Relaxed structures from a DFT study of Ni at the coincidence interface of Cu(111) with N-terminated WC-type TaN(0001)

They can include metastable forms and reference structures, such as a clean host or a free molecule. Learned potentials proposed many of the starting structures, and made any amorphous part.

A periodic cell (Cu83N36NiTa27), relaxed in r2SCAN with the first 30 atoms held:
147
Lattice="7.5849 4.3791 0 -7.5849 4.3791 0 0 0 23.9352" pbc="T T T"
Ta 0.839 1.458 19.832
Ta -1.682 2.921 19.832
Ta 3.375 2.921 19.832
Ta -4.218 4.385 19.832
Ta 0.839 4.386 19.832
Ta 5.896 4.386 19.832
Ta -1.69 5.837 19.832
Ta 3.367 5.837 19.832
Ta 0.846 7.3 19.832
N -3.373 2.922 20.979
N 1.684 2.921 20.979
N -0.844 7.301 20.979
N -0.844 1.462 21.097
N -5.901 4.381 21.088
N -0.844 4.381 21.088
N 4.212 4.381 21.088
N -3.372 5.841 21.097
N 1.684 5.841 21.097
Cu 0.449 0.778 22.65
Cu -0.899 2.923 22.65
Cu 4.158 2.923 22.65
Cu -4.611 5.063 22.65
Cu 0.446 5.063 22.65
Cu 5.502 5.063 22.65
Cu -2.079 5.157 22.65
Cu 2.977 5.157 22.65
Cu 1.63 7.302 22.65
Cu -3.373 2.922 22.855
Cu 1.684 2.921 22.855
Cu -0.844 7.301 22.855
Cu -2.101 2.168 0.841
Cu 0.4 2.194 0.844
Cu 2.956 2.168 0.842
Cu -5.9 4.378 0.777
Cu -3.356 4.394 0.843
Cu -0.843 4.378 0.777
Cu 1.701 4.394 0.842
Cu 4.213 4.378 0.778
Cu 6.757 4.394 0.842
Cu 0.427 6.547 0.842
Cu -2.128 6.573 0.843
Cu 2.928 6.574 0.843
Cu -0.842 1.457 2.909
Cu 1.684 1.45 2.89
Cu -2.098 3.647 2.889
Cu 2.958 3.647 2.889
Cu -4.637 3.652 2.89
Cu 0.421 3.651 2.889
Cu 5.476 3.651 2.889
Cu -3.37 5.837 2.911
Cu -0.845 5.829 2.889
Cu 1.686 5.837 2.909
Cu 4.212 5.83 2.889
Cu 0.429 8.026 2.888
Cu 0.428 0.726 4.959
Cu -3.364 2.917 4.96
Cu -0.834 2.915 4.958
Cu 1.693 2.915 4.961
Cu 4.22 2.917 4.961
Cu -4.628 5.106 4.962
Cu -2.103 5.104 4.961
Cu 0.427 5.106 4.957
Cu 2.955 5.108 4.959
Cu 5.484 5.106 4.958
Cu -0.838 7.293 4.958
Cu 1.693 7.297 4.959
Cu -2.089 2.185 7.025
Cu 0.432 2.177 7.035
Cu 2.967 2.183 7.036
Cu -5.888 4.376 7.011
Cu -3.365 4.38 7.038
Cu -0.831 4.373 7.006
Cu 1.694 4.381 7.026
Cu 4.223 4.377 7.007
Cu 6.749 4.378 7.024
Cu -2.105 6.556 7.033
Cu 0.438 6.563 7.024
Cu 2.957 6.565 7.034
Cu 1.722 1.425 9.093
Cu -0.829 1.45 9.13
Cu 0.418 3.634 9.076
Cu 5.467 3.638 9.069
Cu -4.649 3.651 9.098
Cu -2.085 3.661 9.07
Cu 2.968 3.663 9.07
Cu -0.816 5.814 9.069
Cu 1.699 5.832 9.132
Cu 4.24 5.822 9.073
Cu 0.438 8.04 9.067
Cu -3.369 5.824 9.167
Cu -3.362 2.927 10.997
Cu 1.715 2.892 10.995
Cu -0.83 7.291 10.987
Cu 0.461 0.765 11.19
Cu -0.88 2.904 11.191
Cu 4.18 2.914 11.193
Cu 0.472 5.047 11.195
Cu -2.061 5.137 11.191
Cu 2.992 5.149 11.191
Cu 5.519 5.062 11.19
Cu 1.651 7.285 11.19
Ni -4.579 5.046 11.323
N -5.873 4.402 12.734
N -0.846 4.387 12.745
N 4.215 4.381 12.745
N -3.402 5.828 12.745
N -0.841 1.461 12.753
N 1.685 5.847 12.752
N -3.363 2.908 12.873
N 1.68 2.932 12.868
N -0.844 7.303 12.862
Ta 0.838 1.461 14.011
Ta -1.677 2.928 14.011
Ta 3.374 2.926 14.011
Ta -4.214 4.38 14.016
Ta 0.837 4.393 14.015
Ta 5.897 4.386 14.012
Ta -1.69 5.84 14.008
Ta 3.364 5.838 14.011
Ta 0.846 7.305 14.007
N -0.844 1.464 15.5
N -3.372 2.923 15.51
N 1.684 2.925 15.506
N -5.901 4.384 15.499
N -0.846 4.385 15.5
N 4.213 4.383 15.499
N -3.374 5.843 15.501
N 1.684 5.846 15.501
N -0.843 7.302 15.503
Ta 0.842 1.464 16.922
Ta -1.687 2.923 16.922
Ta 3.369 2.923 16.922
Ta -4.215 4.382 16.924
Ta 0.841 4.383 16.922
Ta 5.898 4.382 16.921
Ta -1.687 5.843 16.921
Ta 3.37 5.842 16.922
Ta 0.841 7.302 16.921
N -0.844 1.463 18.342
N -3.372 2.922 18.337
N 1.684 2.922 18.337
N -5.901 4.382 18.342
N -0.845 4.383 18.341
N 4.213 4.382 18.341
N -3.372 5.842 18.343
N 1.684 5.842 18.343
N -0.844 7.302 18.336

A periodic cell (Cu83N36NiTa27), relaxed in r2SCAN with the first 30 atoms held:
147
Lattice="7.5849 4.3791 0 -7.5849 4.3791 0 0 0 23.9352" pbc="T T T"
Ta 0.839 1.458 19.832
Ta -1.682 2.921 19.832
Ta 3.375 2.921 19.832
Ta -4.218 4.385 19.832
Ta 0.839 4.386 19.832
Ta 5.896 4.386 19.832
Ta -1.69 5.837 19.832
Ta 3.367 5.837 19.832
Ta 0.846 7.3 19.832
N -3.373 2.922 20.979
N 1.684 2.921 20.979
N -0.844 7.301 20.979
N -0.844 1.462 21.097
N -5.901 4.381 21.088
N -0.844 4.381 21.088
N 4.212 4.381 21.088
N -3.372 5.841 21.097
N 1.684 5.841 21.097
Cu 0.449 0.778 22.65
Cu -0.899 2.923 22.65
Cu 4.158 2.923 22.65
Cu -4.611 5.063 22.65
Cu 0.446 5.063 22.65
Cu 5.502 5.063 22.65
Cu -2.079 5.157 22.65
Cu 2.977 5.157 22.65
Cu 1.63 7.302 22.65
Cu -3.373 2.922 22.855
Cu 1.684 2.921 22.855
Cu -0.844 7.301 22.855
Cu -2.103 2.17 0.843
Cu 0.399 2.197 0.844
Cu 2.954 2.17 0.842
Cu -5.901 4.381 0.777
Cu -3.357 4.396 0.843
Cu -0.845 4.381 0.777
Cu 1.699 4.396 0.843
Cu 4.212 4.38 0.777
Cu 6.755 4.396 0.843
Cu 0.426 6.549 0.842
Cu -2.13 6.576 0.843
Cu 2.927 6.576 0.844
Cu -0.845 1.463 2.91
Cu 1.682 1.455 2.89
Cu -4.639 3.658 2.89
Cu -2.101 3.651 2.889
Cu 0.418 3.656 2.89
Cu 2.955 3.652 2.889
Cu 5.473 3.656 2.89
Cu -3.373 5.841 2.911
Cu -0.846 5.834 2.89
Cu 1.684 5.841 2.91
Cu 4.208 5.834 2.89
Cu 0.427 8.032 2.888
Cu 0.423 0.735 4.961
Cu -3.368 2.922 4.957
Cu -0.838 2.924 4.962
Cu 1.688 2.923 4.961
Cu 4.215 2.924 4.961
Cu -4.634 5.115 4.962
Cu -2.105 5.112 4.958
Cu 0.424 5.112 4.961
Cu 2.95 5.112 4.962
Cu 5.479 5.113 4.958
Cu -0.84 7.302 4.957
Cu 1.689 7.304 4.958
Cu -2.096 2.194 7.027
Cu 0.424 2.19 7.036
Cu 2.961 2.195 7.036
Cu -5.895 4.386 7.011
Cu -3.369 4.389 7.027
Cu -0.838 4.385 7.011
Cu 1.687 4.388 7.035
Cu 4.218 4.385 7.011
Cu 6.744 4.389 7.026
Cu -2.105 6.569 7.027
Cu 0.433 6.574 7.026
Cu 2.951 6.57 7.028
Cu -0.841 1.465 9.136
Cu 1.706 1.46 9.086
Cu 0.414 3.644 9.086
Cu 5.46 3.65 9.073
Cu -4.651 3.653 9.074
Cu -2.093 3.674 9.074
Cu 2.951 3.67 9.086
Cu -3.363 5.841 9.136
Cu -0.822 5.827 9.073
Cu 1.692 5.848 9.136
Cu 4.231 5.827 9.074
Cu 0.433 8.056 9.073
Cu -3.367 2.925 10.993
Ni 1.689 2.925 11.027
Cu -0.839 7.304 10.992
Cu 0.46 0.793 11.189
Cu -0.879 2.922 11.198
Cu 4.15 2.923 11.189
Cu -4.608 5.081 11.198
Cu 0.46 5.056 11.189
Cu 2.973 5.15 11.198
Cu 5.513 5.068 11.198
Cu -2.077 5.163 11.199
Cu 1.635 7.299 11.199
N -0.854 1.464 12.759
N 1.685 2.924 12.838
N -5.895 4.374 12.752
N -0.854 4.386 12.752
N 4.22 4.393 12.752
N -3.366 5.835 12.759
N 1.689 5.852 12.759
N -3.372 2.923 12.87
N -0.844 7.303 12.869
Ta 0.839 1.455 14.005
Ta -1.678 2.923 14.012
Ta 3.379 2.923 14.004
Ta -4.218 4.388 14.013
Ta 0.838 4.389 14.005
Ta 5.9 4.382 14.017
Ta -1.686 5.842 14.017
Ta 3.367 5.835 14.013
Ta 0.843 7.302 14.016
N -0.842 1.463 15.501
N -3.371 2.922 15.508
N 1.685 2.922 15.496
N -5.9 4.383 15.5
N -0.842 4.381 15.5
N 4.212 4.381 15.5
N -3.373 5.842 15.501
N 1.685 5.84 15.501
N -0.843 7.301 15.511
Ta 0.843 1.463 16.919
Ta -1.686 2.922 16.922
Ta 3.369 2.922 16.919
Ta -4.214 4.382 16.922
Ta 0.843 4.381 16.92
Ta 5.899 4.382 16.923
Ta -1.686 5.841 16.923
Ta 3.371 5.841 16.922
Ta 0.842 7.301 16.923
N -0.843 1.463 18.342
N -3.372 2.922 18.337
N 1.685 2.922 18.335
N -5.901 4.382 18.341
N -0.843 4.381 18.341
N 4.212 4.381 18.341
N -3.373 5.842 18.342
N 1.684 5.841 18.342
N -0.844 7.301 18.337

A periodic cell (Cu83N36NiTa27), relaxed in r2SCAN with the first 30 atoms held:
147
Lattice="7.5849 4.3791 0 -7.5849 4.3791 0 0 0 23.9352" pbc="T T T"
Ta 0.839 1.458 19.832
Ta -1.682 2.921 19.832
Ta 3.375 2.921 19.832
Ta -4.218 4.385 19.832
Ta 0.839 4.386 19.832
Ta 5.896 4.386 19.832
Ta -1.69 5.837 19.832
Ta 3.367 5.837 19.832
Ta 0.846 7.3 19.832
N -3.373 2.922 20.979
N 1.684 2.921 20.979
N -0.844 7.301 20.979
N -0.844 1.462 21.097
N -5.901 4.381 21.088
N -0.844 4.381 21.088
N 4.212 4.381 21.088
N -3.372 5.841 21.097
N 1.684 5.841 21.097
Cu 0.449 0.778 22.65
Cu -0.899 2.923 22.65
Cu 4.158 2.923 22.65
Cu -4.611 5.063 22.65
Cu 0.446 5.063 22.65
Cu 5.502 5.063 22.65
Cu -2.079 5.157 22.65
Cu 2.977 5.157 22.65
Cu 1.63 7.302 22.65
Cu -3.373 2.922 22.855
Cu 1.684 2.921 22.855
Cu -0.844 7.301 22.855
Cu -2.103 2.17 0.843
Cu 0.399 2.197 0.844
Cu 2.954 2.169 0.842
Cu -5.902 4.38 0.777
Cu -3.357 4.397 0.842
Cu -0.845 4.38 0.777
Cu 1.698 4.396 0.842
Cu 4.212 4.381 0.778
Cu 6.755 4.396 0.843
Cu 0.426 6.549 0.842
Cu -2.13 6.576 0.843
Cu 2.927 6.575 0.844
Cu -0.845 1.462 2.91
Cu 1.681 1.455 2.89
Cu -4.639 3.656 2.889
Cu -2.102 3.651 2.889
Cu 0.417 3.656 2.89
Cu 2.954 3.651 2.887
Cu 5.473 3.656 2.89
Cu -3.373 5.841 2.911
Cu -0.848 5.835 2.889
Cu 1.684 5.841 2.911
Cu 4.209 5.834 2.89
Cu 0.426 8.031 2.888
Cu 0.422 0.733 4.96
Cu -3.367 2.922 4.96
Cu -0.839 2.924 4.96
Cu 1.686 2.922 4.961
Cu 4.216 2.924 4.959
Cu -4.633 5.113 4.96
Cu -2.105 5.113 4.96
Cu 0.423 5.114 4.96
Cu 2.951 5.112 4.959
Cu 5.48 5.114 4.96
Cu -0.84 7.304 4.961
Cu 1.689 7.303 4.959
Cu -2.09 2.191 7.035
Cu 0.417 2.186 7.036
Cu 2.959 2.193 7.029
Cu -5.894 4.384 7.007
Cu -3.367 4.388 7.028
Cu -0.838 4.386 7.007
Cu 1.685 4.388 7.028
Cu 4.217 4.384 7.007
Cu 6.743 4.396 7.035
Cu -2.106 6.572 7.03
Cu 0.433 6.576 7.028
Cu 2.953 6.568 7.029
Cu 1.691 1.449 9.073
Ni -0.838 1.465 9.127
Cu 0.399 3.64 9.071
Cu -4.654 3.651 9.071
Cu -2.09 3.662 9.071
Cu 2.962 3.675 9.07
Cu 5.468 3.661 9.072
Cu -3.366 5.844 9.134
Cu -0.824 5.826 9.071
Cu 1.69 5.844 9.134
Cu 4.244 5.829 9.071
Cu 0.426 8.063 9.07
Cu -3.368 2.925 10.989
Cu 1.689 2.925 10.989
Cu -0.839 7.304 10.989
Cu 0.448 0.781 11.185
Cu -0.89 2.92 11.184
Cu 4.163 2.921 11.195
Cu -4.601 5.068 11.195
Cu 0.454 5.07 11.195
Cu 5.512 5.072 11.184
Cu -2.077 5.163 11.195
Cu 2.979 5.16 11.195
Cu 1.637 7.301 11.195
N -5.902 4.387 12.745
N -0.843 4.381 12.745
N 4.217 4.386 12.745
N -0.844 1.464 12.756
N -3.372 5.843 12.756
N 1.684 5.843 12.756
N -3.371 2.926 12.865
N 1.686 2.922 12.865
N -0.845 7.302 12.865
Ta 0.84 1.459 14.01
Ta -1.681 2.923 14.01
Ta 3.376 2.924 14.012
Ta -4.217 4.386 14.012
Ta 0.841 4.386 14.012
Ta 5.897 4.386 14.01
Ta -1.687 5.837 14.012
Ta 3.368 5.838 14.012
Ta 0.848 7.302 14.012
N -0.843 1.462 15.502
N -3.372 2.922 15.507
N 1.685 2.922 15.507
N -5.9 4.382 15.501
N -0.843 4.382 15.5
N 4.213 4.382 15.5
N -3.372 5.842 15.502
N 1.685 5.842 15.502
N -0.843 7.301 15.507
Ta 0.842 1.463 16.922
Ta -1.687 2.922 16.922
Ta 3.37 2.922 16.922
Ta -4.214 4.382 16.922
Ta 0.842 4.381 16.922
Ta 5.899 4.381 16.922
Ta -1.686 5.842 16.922
Ta 3.371 5.842 16.922
Ta 0.842 7.301 16.922
N -0.844 1.462 18.343
N -3.372 2.922 18.337
N 1.685 2.922 18.337
N -5.9 4.382 18.342
N -0.844 4.382 18.342
N 4.213 4.381 18.342
N -3.372 5.841 18.343
N 1.685 5.841 18.343
N -0.844 7.301 18.337

A periodic cell (Cu83N36NiTa27), relaxed in r2SCAN with the first 30 atoms held:
147
Lattice="7.5849 4.3791 0 -7.5849 4.3791 0 0 0 23.9352" pbc="T T T"
Ta 0.839 1.458 19.832
Ta -1.682 2.921 19.832
Ta 3.375 2.921 19.832
Ta -4.218 4.385 19.832
Ta 0.839 4.386 19.832
Ta 5.896 4.386 19.832
Ta -1.69 5.837 19.832
Ta 3.367 5.837 19.832
Ta 0.846 7.3 19.832
N -3.373 2.922 20.979
N 1.684 2.921 20.979
N -0.844 7.301 20.979
N -0.844 1.462 21.097
N -5.901 4.381 21.088
N -0.844 4.381 21.088
N 4.212 4.381 21.088
N -3.372 5.841 21.097
N 1.684 5.841 21.097
Cu 0.449 0.778 22.65
Cu -0.899 2.923 22.65
Cu 4.158 2.923 22.65
Cu -4.611 5.063 22.65
Cu 0.446 5.063 22.65
Cu 5.502 5.063 22.65
Cu -2.079 5.157 22.65
Cu 2.977 5.157 22.65
Cu 1.63 7.302 22.65
Cu -3.373 2.922 22.855
Cu 1.684 2.921 22.855
Cu -0.844 7.301 22.855
Cu -2.102 2.17 0.842
Cu 0.399 2.196 0.844
Cu 2.954 2.17 0.842
Cu -5.9 4.381 0.777
Cu -3.357 4.396 0.843
Cu -0.844 4.38 0.777
Cu 1.699 4.396 0.843
Cu 4.212 4.38 0.777
Cu 6.755 4.396 0.843
Cu 0.426 6.549 0.842
Cu -2.129 6.576 0.843
Cu 2.927 6.576 0.843
Cu -0.844 1.462 2.91
Cu 1.682 1.455 2.889
Cu -4.639 3.656 2.89
Cu -2.101 3.651 2.888
Cu 0.418 3.656 2.89
Cu 2.956 3.651 2.888
Cu 5.474 3.656 2.89
Cu -3.372 5.84 2.908
Cu -0.846 5.834 2.889
Cu 1.684 5.841 2.91
Cu 4.209 5.834 2.888
Cu 0.427 8.031 2.887
Cu 0.424 0.736 4.961
Cu -3.367 2.922 4.957
Cu -0.838 2.923 4.961
Cu 1.69 2.922 4.96
Cu 4.218 2.923 4.959
Cu -4.631 5.114 4.959
Cu -2.103 5.111 4.959
Cu 0.425 5.114 4.961
Cu 2.949 5.11 4.961
Cu 5.48 5.114 4.958
Cu -0.839 7.302 4.957
Cu 1.689 7.303 4.958
Cu -2.095 2.193 7.027
Cu 0.426 2.196 7.037
Cu 2.965 2.193 7.029
Cu -5.892 4.386 7.006
Cu -3.365 4.387 7.027
Cu -0.833 4.383 7.01
Cu 1.682 4.385 7.036
Cu 4.219 4.383 7.006
Cu 6.745 4.392 7.026
Cu -2.102 6.568 7.028
Cu 0.435 6.575 7.027
Cu 2.951 6.567 7.026
Cu -0.829 1.474 9.136
Cu 1.7 1.459 9.072
Ni 0.409 3.648 9.059
Cu 5.462 3.649 9.069
Cu -4.649 3.65 9.069
Cu -2.077 3.674 9.072
Cu 2.952 3.674 9.071
Cu -3.363 5.842 9.137
Cu -0.814 5.815 9.071
Cu 1.69 5.835 9.133
Cu 4.237 5.828 9.07
Cu 0.434 8.052 9.069
Cu -3.362 2.928 10.988
Cu 1.667 2.936 10.987
Cu -0.84 7.301 10.988
Cu 0.453 0.777 11.196
Cu -0.882 2.921 11.187
Cu 4.157 2.921 11.196
Cu -4.603 5.07 11.195
Cu 0.462 5.064 11.182
Cu 5.513 5.066 11.195
Cu -2.075 5.159 11.198
Cu 2.985 5.164 11.194
Cu 1.639 7.3 11.194
N -5.9 4.385 12.748
N -0.844 4.386 12.748
N 4.213 4.385 12.747
N -0.845 1.464 12.755
N -3.373 5.844 12.756
N 1.682 5.844 12.754
N -3.375 2.924 12.864
N 1.689 2.923 12.863
N -0.843 7.302 12.864
Ta 0.84 1.458 14.012
Ta -1.681 2.923 14.01
Ta 3.376 2.923 14.012
Ta -4.216 4.386 14.013
Ta 0.84 4.385 14.01
Ta 5.897 4.385 14.012
Ta -1.689 5.838 14.011
Ta 3.368 5.837 14.012
Ta 0.847 7.302 14.012
N -0.843 1.462 15.502
N -3.371 2.922 15.507
N 1.686 2.921 15.507
N -5.9 4.382 15.501
N -0.843 4.381 15.501
N 4.213 4.382 15.501
N -3.371 5.841 15.503
N 1.685 5.841 15.501
N -0.843 7.301 15.507
Ta 0.842 1.462 16.922
Ta -1.687 2.922 16.922
Ta 3.37 2.922 16.922
Ta -4.214 4.381 16.922
Ta 0.842 4.381 16.921
Ta 5.899 4.381 16.922
Ta -1.686 5.841 16.922
Ta 3.37 5.841 16.922
Ta 0.842 7.301 16.922
N -0.844 1.462 18.343
N -3.372 2.921 18.337
N 1.685 2.922 18.337
N -5.9 4.381 18.342
N -0.844 4.381 18.342
N 4.213 4.381 18.342
N -3.372 5.841 18.343
N 1.685 5.841 18.343
N -0.844 7.301 18.337

A slab (Cu83N36NiTa27), relaxed in r2SCAN with the first 30 atoms held:
147
Lattice="7.5849 4.3791 0 -7.5849 4.3791 0 0 0 35.15" pbc="T T F"
Ta 0.838 1.462 13.418
Ta -1.683 2.925 13.418
Ta 3.374 2.925 13.418
Ta -4.218 4.389 13.418
Ta 0.839 4.39 13.418
Ta 5.895 4.39 13.418
Ta -1.69 5.841 13.418
Ta 3.366 5.841 13.418
Ta 0.846 7.304 13.418
N -3.373 2.926 14.565
N 1.684 2.925 14.565
N -0.845 7.305 14.565
N -0.845 1.466 14.683
N -5.901 4.385 14.675
N -0.845 4.385 14.675
N 4.212 4.385 14.675
N -3.373 5.845 14.683
N 1.684 5.845 14.683
Cu 0.448 0.782 16.236
Cu -0.899 2.927 16.236
Cu 4.157 2.927 16.236
Cu -4.612 5.067 16.236
Cu 0.445 5.067 16.236
Cu 5.502 5.067 16.236
Cu -2.08 5.161 16.236
Cu 2.977 5.161 16.236
Cu 1.629 7.306 16.236
Cu -3.373 2.926 16.441
Cu 1.684 2.925 16.441
Cu -0.845 7.305 16.441
N -0.844 1.464 6.496
N -3.372 2.924 6.496
N 1.685 2.924 6.496
N -5.9 4.383 6.496
N -0.844 4.384 6.496
N 4.213 4.383 6.496
N -3.372 5.843 6.496
N 1.685 5.843 6.496
N -0.844 7.303 6.496
Ta 0.84 1.467 7.539
Ta -1.688 2.927 7.539
Ta 3.368 2.927 7.539
Ta -4.216 4.386 7.539
Ta 0.84 4.386 7.539
Ta 5.897 4.386 7.539
Ta -1.688 5.846 7.539
Ta 3.368 5.846 7.539
Ta 0.84 7.306 7.539
N -0.845 1.466 9.103
N -3.373 2.926 9.104
N 1.683 2.926 9.104
N -5.902 4.386 9.103
N -0.845 4.386 9.103
N 4.212 4.386 9.103
N -3.373 5.845 9.103
N 1.683 5.845 9.103
N -0.845 7.305 9.104
Ta 0.841 1.466 10.509
Ta -1.688 2.926 10.509
Ta 3.369 2.926 10.509
Ta -4.216 4.385 10.509
Ta 0.841 4.385 10.509
Ta 5.897 4.385 10.509
Ta -1.687 5.845 10.509
Ta 3.369 5.845 10.509
Ta 0.84 7.305 10.509
N -0.845 1.466 11.931
N -3.373 2.926 11.925
N 1.684 2.926 11.925
N -5.901 4.385 11.931
N -0.845 4.385 11.931
N 4.212 4.385 11.93
N -3.373 5.845 11.931
N 1.684 5.845 11.931
N -0.845 7.305 11.925
Cu -5.902 4.385 18.298
Cu -0.846 4.384 18.298
Cu 4.211 4.384 18.298
Cu -2.104 2.175 18.366
Cu 0.397 2.2 18.365
Cu 2.953 2.175 18.366
Cu -3.359 4.4 18.365
Cu 1.697 4.401 18.365
Cu 6.754 4.401 18.365
Cu -2.131 6.579 18.365
Cu 0.424 6.554 18.366
Cu 2.925 6.579 18.365
Cu -0.847 1.466 20.435
Cu 1.679 1.458 20.411
Cu -4.643 3.66 20.412
Cu -2.103 3.656 20.412
Cu 0.414 3.66 20.412
Cu 2.953 3.656 20.411
Cu 5.47 3.66 20.412
Cu -3.374 5.845 20.435
Cu -0.849 5.837 20.411
Cu 1.682 5.845 20.435
Cu 4.207 5.837 20.412
Cu 0.425 8.036 20.411
Cu 0.421 0.738 22.488
Cu -3.373 2.926 22.473
Cu -0.844 2.928 22.487
Cu 1.684 2.926 22.474
Cu 4.212 2.928 22.485
Cu -4.638 5.115 22.485
Cu -2.106 5.114 22.488
Cu 0.418 5.115 22.487
Cu 2.947 5.114 22.488
Cu 5.474 5.115 22.485
Cu -0.844 7.305 22.473
Cu 1.684 7.308 22.485
Cu -2.109 2.197 24.545
Cu 2.95 2.197 24.545
Cu -5.899 4.389 24.548
Cu -3.369 4.385 24.546
Cu 4.212 4.386 24.549
Cu 6.742 4.388 24.546
Cu -2.104 6.576 24.546
Cu 0.421 6.578 24.545
Cu 2.949 6.576 24.546
Cu 0.422 2.206 24.554
Cu -0.836 4.383 24.556
Cu 1.678 4.382 24.554
Cu -0.837 1.476 26.6
Cu 1.68 1.476 26.601
Cu -4.634 3.657 26.604
Cu -2.097 3.658 26.602
Ni 0.422 3.657 26.608
Cu 2.94 3.658 26.602
Cu 5.478 3.657 26.604
Cu -3.373 5.848 26.602
Cu -0.838 5.837 26.601
Cu 1.682 5.838 26.6
Cu 4.216 5.847 26.604
Cu 0.422 8.034 26.603
Cu 0.42 0.731 28.642
Cu -3.37 2.927 28.643
Cu -0.84 2.929 28.625
Cu 1.68 2.929 28.625
Cu 4.211 2.927 28.642
Cu -4.638 5.117 28.642
Cu -2.113 5.118 28.642
Cu 0.42 5.11 28.625
Cu 2.953 5.118 28.642
Cu 5.478 5.117 28.643
Cu -0.843 7.303 28.642
Cu 1.684 7.304 28.642

A slab (Cu83N36NiTa27), relaxed in r2SCAN with the first 30 atoms held:
147
Lattice="7.5849 4.3791 0 -7.5849 4.3791 0 0 0 35.15" pbc="T T F"
Ta 0.838 1.462 13.418
Ta -1.683 2.925 13.418
Ta 3.374 2.925 13.418
Ta -4.218 4.389 13.418
Ta 0.839 4.39 13.418
Ta 5.895 4.39 13.418
Ta -1.69 5.841 13.418
Ta 3.366 5.841 13.418
Ta 0.846 7.304 13.418
N -3.373 2.926 14.565
N 1.684 2.925 14.565
N -0.845 7.305 14.565
N -0.845 1.466 14.683
N -5.901 4.385 14.675
N -0.845 4.385 14.675
N 4.212 4.385 14.675
N -3.373 5.845 14.683
N 1.684 5.845 14.683
Cu 0.448 0.782 16.236
Cu -0.899 2.927 16.236
Cu 4.157 2.927 16.236
Cu -4.612 5.067 16.236
Cu 0.445 5.067 16.236
Cu 5.502 5.067 16.236
Cu -2.08 5.161 16.236
Cu 2.977 5.161 16.236
Cu 1.629 7.306 16.236
Cu -3.373 2.926 16.441
Cu 1.684 2.925 16.441
Cu -0.845 7.305 16.441
N -0.844 1.464 6.495
N -3.372 2.924 6.496
N 1.684 2.924 6.496
N -5.9 4.383 6.495
N -0.844 4.383 6.496
N 4.213 4.383 6.495
N -3.372 5.843 6.495
N 1.684 5.843 6.495
N -0.844 7.303 6.496
Ta 0.84 1.467 7.539
Ta -1.688 2.926 7.539
Ta 3.368 2.927 7.539
Ta -4.217 4.386 7.539
Ta 0.84 4.386 7.539
Ta 5.897 4.386 7.539
Ta -1.688 5.846 7.539
Ta 3.368 5.846 7.539
Ta 0.84 7.306 7.539
N -0.845 1.466 9.103
N -3.373 2.926 9.104
N 1.683 2.926 9.104
N -5.902 4.386 9.104
N -0.845 4.386 9.103
N 4.211 4.386 9.103
N -3.373 5.845 9.103
N 1.683 5.845 9.103
N -0.845 7.305 9.104
Ta 0.841 1.466 10.509
Ta -1.688 2.926 10.509
Ta 3.369 2.925 10.509
Ta -4.216 4.385 10.509
Ta 0.841 4.385 10.509
Ta 5.897 4.385 10.509
Ta -1.687 5.845 10.509
Ta 3.369 5.845 10.509
Ta 0.84 7.305 10.509
N -0.845 1.466 11.931
N -3.373 2.926 11.925
N 1.683 2.926 11.925
N -5.901 4.385 11.931
N -0.845 4.386 11.931
N 4.212 4.385 11.93
N -3.373 5.845 11.931
N 1.683 5.845 11.931
N -0.845 7.305 11.925
Cu -5.903 4.384 18.298
Cu -0.847 4.384 18.298
Cu 4.21 4.384 18.298
Cu -2.104 2.174 18.366
Cu 0.397 2.2 18.365
Cu 2.953 2.174 18.366
Cu -3.36 4.4 18.365
Cu 1.697 4.4 18.365
Cu 6.754 4.4 18.366
Cu -2.131 6.579 18.366
Cu 0.424 6.554 18.366
Cu 2.925 6.578 18.365
Cu -0.848 1.466 20.436
Cu 1.678 1.457 20.411
Cu -4.644 3.659 20.411
Cu -2.104 3.656 20.412
Cu 0.413 3.66 20.412
Cu 2.953 3.655 20.412
Cu 5.47 3.66 20.413
Cu -3.375 5.845 20.435
Cu -0.849 5.837 20.413
Cu 1.681 5.844 20.436
Cu 4.207 5.836 20.412
Cu 0.424 8.035 20.412
Cu 0.418 0.736 22.486
Cu -3.374 2.924 22.473
Cu -0.846 2.928 22.488
Cu 1.682 2.926 22.473
Cu 4.212 2.928 22.485
Cu -4.64 5.114 22.483
Cu -2.108 5.114 22.486
Cu 0.417 5.114 22.489
Cu 2.948 5.113 22.488
Cu 5.473 5.114 22.489
Cu -0.845 7.305 22.476
Cu 1.683 7.305 22.486
Cu 2.947 2.198 24.541
Cu -5.903 4.385 24.544
Cu -3.371 4.385 24.541
Cu -2.11 2.197 24.552
Cu 0.421 2.198 24.551
Cu -0.845 4.387 24.554
Cu 1.684 4.385 24.552
Cu 4.212 4.386 24.554
Cu 6.741 4.385 24.552
Cu -2.107 6.577 24.55
Cu 0.419 6.576 24.552
Cu 2.949 6.576 24.55
Cu -0.843 1.466 26.613
Cu 1.686 1.465 26.601
Cu -4.637 3.659 26.601
Cu -2.11 3.657 26.611
Cu 0.421 3.655 26.614
Cu 2.947 3.655 26.611
Cu 5.474 3.655 26.614
Cu -3.376 5.844 26.599
Cu -0.847 5.845 26.614
Cu 1.684 5.848 26.613
Cu 4.211 5.847 26.614
Cu 0.42 8.036 26.611
Ni -4.64 5.114 28.573
Cu 0.417 5.115 28.65
Cu 5.474 5.114 28.65
Cu 0.435 0.738 28.653
Cu -3.386 2.939 28.653
Cu -0.851 2.928 28.653
Cu 1.688 2.909 28.653
Cu 4.202 2.909 28.653
Cu -2.129 5.117 28.652
Cu 2.945 5.111 28.653
Cu -0.843 7.307 28.652
Cu 1.692 7.319 28.653
